Relaxed structures: Mg2HgZn2Se5

In Mg2HgZn2Se5 at 1.5 GPa, every Se atom was replaced by S or Te. Each began in the structure of Mg2HgZn2Se5, and the atoms and the lattice relaxed at 1.5 GPa within its symmetry.

Mg2HgZn2Se5 (I-4m2), at 1.5 GPa, relaxed in LDA (Quantum ESPRESSO):
{"group": "I-4m2", "cell": {"a": 4.045, "c": 28.92}, "sites": [["Hg", "2a", 0, 0, 0], ["Mg", "4e", 0, 0, 0.1986], ["Se", "2c", 0, 0.5, 0.25], ["Se", "4f", 0, 0.5, 0.0561], ["Se", "4f", 0, 0.5, 0.647], ["Zn", "4e", 0, 0, 0.3987]]}

Mg2HgZn2Se5 (I-4m2), at 1.5 GPa, relaxed in SCAN (VASP):
{"group": "I-4m2", "cell": {"a": 4.096, "c": 29.248}, "sites": [["Hg", "2a", 0, 0, 0], ["Mg", "4e", 0, 0, 0.1989], ["Se", "2c", 0, 0.5, 0.25], ["Se", "4f", 0, 0.5, 0.0562], ["Se", "4f", 0, 0.5, 0.6478], ["Zn", "4e", 0, 0, 0.3984]]}

Mg2HgZn2S5 (I-4m2), at 1.5 GPa, relaxed in r2SCAN (our DFT code):
{"group": "I-4m2", "cell": {"a": 3.917, "c": 28.061}, "sites": [["Hg", "2a", 0, 0, 0], ["Mg", "4e", 0, 0, 0.199], ["S", "2c", 0, 0.5, 0.25], ["S", "4f", 0, 0.5, 0.0573], ["S", "4f", 0, 0.5, 0.6482], ["Zn", "4e", 0, 0, 0.3976]]}

Mg2HgZn2S5 (I-4m2), at 1.5 GPa, relaxed in PBEsol (our DFT code):
{"group": "I-4m2", "cell": {"a": 3.899, "c": 27.901}, "sites": [["Hg", "2a", 0, 0, 0], ["Mg", "4e", 0, 0, 0.1986], ["S", "2c", 0, 0.5, 0.25], ["S", "4f", 0, 0.5, 0.0567], ["S", "4f", 0, 0.5, 0.6473], ["Zn", "4e", 0, 0, 0.3983]]}

Mg2HgZn2Te5 (I-4m2), at 1.5 GPa, relaxed in r2SCAN (our DFT code):
{"group": "I-4m2", "cell": {"a": 4.428, "c": 31.541}, "sites": [["Hg", "2a", 0, 0, 0], ["Mg", "4e", 0, 0, 0.1981], ["Te", "2c", 0, 0.5, 0.25], ["Te", "4f", 0, 0.5, 0.0543], ["Te", "4f", 0, 0.5, 0.6461], ["Zn", "4e", 0, 0, 0.4002]]}

Mg2HgZn2Te5 (I-4m2), at 1.5 GPa, relaxed in PBEsol (our DFT code):
{"group": "I-4m2", "cell": {"a": 4.399, "c": 31.317}, "sites": [["Hg", "2a", 0, 0, 0], ["Mg", "4e", 0, 0, 0.1977], ["Te", "2c", 0, 0.5, 0.25], ["Te", "4f", 0, 0.5, 0.054], ["Te", "4f", 0, 0.5, 0.6453], ["Zn", "4e", 0, 0, 0.4007]]}

Mg2HgZn2Te5 (I-4m2), at 1.5 GPa, relaxed in LDA (Quantum ESPRESSO):
{"group": "I-4m2", "cell": {"a": 4.357, "c": 31.007}, "sites": [["Hg", "2a", 0, 0, 0], ["Mg", "4e", 0, 0, 0.1979], ["Te", "2c", 0, 0.5, 0.25], ["Te", "4f", 0, 0.5, 0.0543], ["Te", "4f", 0, 0.5, 0.6456], ["Zn", "4e", 0, 0, 0.4004]]}

Mg2HgZn2Te5 (I-4m2), at 1.5 GPa, relaxed in SCAN (VASP):
{"group": "I-4m2", "cell": {"a": 4.411, "c": 31.31}, "sites": [["Hg", "2a", 0, 0, 0], ["Mg", "4e", 0, 0, 0.1977], ["Te", "2c", 0, 0.5, 0.25], ["Te", "4f", 0, 0.5, 0.0533], ["Te", "4f", 0, 0.5, 0.6452], ["Zn", "4e", 0, 0, 0.4011]]}
